Relaxed crystal structures

NbCo2B (Cmcm), relaxed in r2SCAN:
{"group": "Cmcm", "cell": {"a": 3.057, "b": 8.747, "c": 6.531}, "sites": [["Co", "8f", 0, 0.1491, 0.0567], ["Nb", "4c", 0, 0.4486, 0.25], ["B", "4c", 0, 0.7335, 0.25]]}

TaRh2B (Pnma), relaxed in r2SCAN:
{"group": "Pnma", "cell": {"a": 6.007, "b": 6.888, "c": 4.88}, "sites": [["Ta", "4c", 0.0228, 0.25, 0.8833], ["Rh", "8d", 0.1799, 0.0554, 0.3656], ["B", "4c", 0.8866, 0.25, 0.3933]]}
